Relaxed structures from a DFT study of the gas-phase protolysis TaBr5 + HCOOH → Ta(HCOO)Br4 + HBr

They can include metastable forms and fragments. Learned potentials proposed many of the starting structures.

A free molecule (4 Br, 1 C, 1 H, 2 O and 1 Ta atoms, singlet), relaxed in ωB97X-D3(BJ):
9
pbc="F F F"
Ta 0.612 -0.058 -0.581
Br 1.072 2.282 0.04
Br -0.214 -2.362 -0.855
Br 2.879 -0.762 -0.186
Br 0.414 0.45 -2.926
O -1.442 0.408 -0.05
C -1.229 0.116 1.164
H -2.029 0.192 1.919
O -0.064 -0.266 1.475

The reactants' complex (5 Br, 1 C, 2 H, 2 O and 1 Ta atoms, singlet), relaxed in ωB97X-D3(BJ):
11
pbc="F F F"
Ta 0.85 -1.022 0.208
Br 1.756 1.051 1.237
Br -0.527 -2.637 -1.023
Br -1.063 -0.835 1.894
Br 2.059 -2.582 1.571
Br 2.49 -0.889 -1.596
O -0.308 0.439 -0.991
C -1.039 1.418 -0.847
H -1.308 2.04 -1.716
O -1.559 1.829 0.264
H -1.352 1.189 0.997
